Relaxed structures from a DFT study of B on Si's site next to interstitial C in Si (Fd-3m)

They can include metastable forms, forms that only their symmetry keeps from distorting, and reference structures, such as a clean host or a free molecule. Many lattices were held, and may come from another functional. Learned potentials proposed many of the starting structures, and made any amorphous part.

A supercell with the defect (1 B, 1 C and 215 Si atoms, charge -1), relaxed in r2SCAN:
217
Lattice="16.3327 0 0 0 0 16.3327 0 -16.3327 0" pbc="T T T"
Si 0.676 -15.656 0.67
Si 6.123 -15.652 0.693
Si 11.583 -15.654 0.671
Si 3.389 -12.933 0.673
Si 8.852 -12.931 0.684
Si 14.295 -12.939 0.667
Si 0.674 -10.227 0.662
Si 6.123 -10.21 0.68
Si 11.573 -10.208 0.681
Si 3.397 -7.489 0.683
Si 8.847 -7.487 0.681
Si 14.296 -7.48 0.675
Si 0.678 -4.76 0.675
Si 6.117 -4.766 0.685
Si 11.578 -4.765 0.682
Si 3.39 -2.041 0.673
Si 8.847 -2.045 0.696
Si 14.295 -2.04 0.676
Si 4.75 -14.291 2.042
Si 10.224 -14.291 2.036
Si 15.653 -14.294 2.039
Si 2.035 -11.571 2.041
Si 7.486 -11.57 2.041
Si 12.939 -11.571 2.036
Si 4.763 -8.847 2.042
Si 10.21 -8.847 2.042
Si 15.654 -8.848 2.043
Si 2.036 -6.123 2.041
Si 7.486 -6.124 2.042
Si 12.939 -6.123 2.048
Si 4.75 -3.401 2.039
Si 10.222 -3.402 2.048
Si 15.654 -3.399 2.044
Si 2.034 -0.68 2.041
Si 7.487 -0.679 2.042
Si 12.936 -0.68 2.042
Si 3.39 -15.653 3.409
Si 8.849 -15.651 3.388
Si 14.294 -15.654 3.408
Si 0.677 -12.935 3.408
Si 6.117 -12.929 3.398
Si 11.58 -12.93 3.404
Si 3.396 -10.206 3.401
Si 8.847 -10.208 3.403
Si 14.297 -10.219 3.414
Si 0.674 -7.468 3.421
Si 6.123 -7.486 3.404
Si 11.573 -7.487 3.403
Si 3.391 -4.762 3.409
Si 8.852 -4.765 3.401
Si 14.296 -4.755 3.417
Si 0.676 -2.038 3.413
Si 6.124 -2.042 3.389
Si 11.582 -2.04 3.413
Si 7.493 -14.285 4.748
Si 4.78 -0.676 4.746
Si 10.195 -0.68 4.748
Si 2.026 -14.297 4.782
Si 12.933 -14.293 4.771
Si 4.758 -11.567 4.762
Si 10.216 -11.566 4.76
Si 15.644 -11.596 4.79
Si 2.035 -8.847 4.766
Si 7.486 -8.846 4.764
Si 12.939 -8.841 4.766
Si 4.758 -6.125 4.763
Si 10.213 -6.125 4.764
Si 15.665 -6.08 4.807
Si 2.042 -3.392 4.778
Si 7.48 -3.405 4.752
Si 12.947 -3.391 4.789
Si 15.651 -0.678 4.782
Si 6.139 -15.647 6.109
Si 11.538 -15.647 6.105
Si 3.401 -12.932 6.127
Si 8.842 -12.921 6.116
Si 0.677 -10.214 6.129
Si 6.117 -10.203 6.124
Si 11.58 -10.209 6.125
Si 3.389 -7.479 6.128
Si 8.852 -7.489 6.126
Si 14.296 -7.472 6.134
Si 6.128 -4.77 6.12
Si 11.57 -4.761 6.128
Si 3.441 -2.044 6.107
Si 8.834 -2.044 6.111
Si 0.676 -15.663 6.159
Si 14.303 -12.981 6.175
Si 0.671 -4.682 6.205
Si 14.292 -2.022 6.169
Si 4.796 -14.277 7.472
Si 10.194 -14.283 7.478
Si 2.026 -11.587 7.491
Si 7.493 -11.553 7.479
Si 12.933 -11.576 7.488
Si 4.75 -8.848 7.486
Si 10.224 -8.841 7.486
Si 15.653 -8.844 7.489
Si 2.041 -6.108 7.496
Si 7.48 -6.137 7.482
Si 12.948 -6.097 7.497
Si 4.78 -3.409 7.481
Si 10.179 -3.415 7.473
Si 2.107 -0.667 7.458
Si 7.484 -0.68 7.479
Si 12.852 -0.683 7.468
Si 15.622 -14.382 7.576
Si 15.694 -3.258 7.625
Si 3.448 -15.634 8.828
Si 8.837 -15.648 8.842
Si 6.139 -12.914 8.842
Si 11.537 -12.91 8.842
Si 3.39 -10.215 8.848
Si 8.849 -10.194 8.845
Si 14.294 -10.214 8.849
Si 6.123 -7.498 8.847
Si 11.583 -7.475 8.849
Si 3.435 -4.779 8.849
Si 8.834 -4.778 8.846
Si 11.518 -2.054 8.836
Si 6.13 -2.043 8.846
Si 14.154 -15.723 8.917
Si 0.676 -12.965 8.858
Si 0.676 -7.475 8.851
Si 14.296 -4.718 8.865
Si 0.834 -1.877 8.992
Si 2.106 -14.265 10.194
Si 7.484 -14.284 10.207
Si 12.852 -14.274 10.21
Si 4.78 -11.552 10.204
Si 10.195 -11.554 10.208
Si 15.651 -11.588 10.205
Si 2.034 -8.846 10.207
Si 7.487 -8.847 10.206
Si 12.936 -8.847 10.208
Si 4.778 -6.138 10.21
Si 10.194 -6.14 10.207
Si 15.651 -6.105 10.209
Si 2.094 -3.419 10.214
Si 7.484 -3.409 10.208
Si 12.854 -3.419 10.204
Si 4.777 -0.68 10.208
Si 10.184 -0.68 10.208
B 15.04 -0.692 10.222
C 0.182 -0.649 10.176
Si 0.834 -15.799 11.405
Si 14.292 -12.974 11.549
Si 14.157 -1.983 11.514
Si 6.13 -15.651 11.571
Si 11.518 -15.641 11.582
Si 3.44 -12.914 11.571
Si 8.834 -12.916 11.571
Si 0.676 -10.219 11.565
Si 6.124 -10.194 11.569
Si 11.582 -10.218 11.568
Si 3.39 -7.478 11.569
Si 8.848 -7.501 11.573
Si 14.295 -7.481 11.567
Si 6.136 -4.778 11.574
Si 11.537 -4.785 11.575
Si 0.675 -4.73 11.558
Si 3.442 -2.06 11.586
Si 8.837 -2.047 11.574
Si 15.693 -14.431 12.785
Si 4.78 -14.287 12.936
Si 10.178 -14.279 12.942
Si 2.042 -11.584 12.919
Si 7.479 -11.557 12.933
Si 12.947 -11.594 12.918
Si 10.222 -8.854 12.93
Si 4.749 -8.844 12.929
Si 15.654 -8.849 12.927
Si 2.026 -6.105 12.923
Si 7.491 -6.139 12.936
Si 12.932 -6.119 12.928
Si 4.792 -3.414 12.942
Si 10.193 -3.411 12.938
Si 15.622 -3.323 12.851
Si 2.095 -0.688 12.947
Si 7.484 -0.681 12.937
Si 12.852 -0.676 12.948
Si 14.295 -15.671 14.246
Si 0.671 -13.012 14.209
Si 14.302 -4.721 14.249
Si 3.435 -15.656 14.306
Si 8.834 -15.651 14.306
Si 6.128 -12.925 14.297
Si 11.57 -12.934 14.288
Si 3.391 -10.215 14.289
Si 8.852 -10.207 14.292
Si 14.296 -10.223 14.282
Si 0.678 -7.48 14.287
Si 6.117 -7.491 14.293
Si 11.578 -7.487 14.292
Si 3.401 -4.762 14.29
Si 8.843 -4.774 14.302
Si 0.675 -2.031 14.258
Si 6.136 -2.047 14.306
Si 11.535 -2.048 14.314
Si 2.041 -14.302 15.635
Si 12.947 -14.302 15.625
Si 15.665 -11.613 15.607
Si 15.644 -6.103 15.63
Si 2.026 -3.396 15.633
Si 12.932 -3.4 15.647
Si 15.651 -0.682 15.633
Si 7.48 -14.287 15.665
Si 4.758 -11.568 15.653
Si 10.213 -11.57 15.652
Si 12.939 -8.853 15.65
Si 2.036 -8.847 15.65
Si 7.486 -8.848 15.652
Si 4.758 -6.126 15.653
Si 10.215 -6.129 15.656
Si 7.491 -3.408 15.666
Si 4.778 -0.683 15.666
Si 10.193 -0.679 15.669
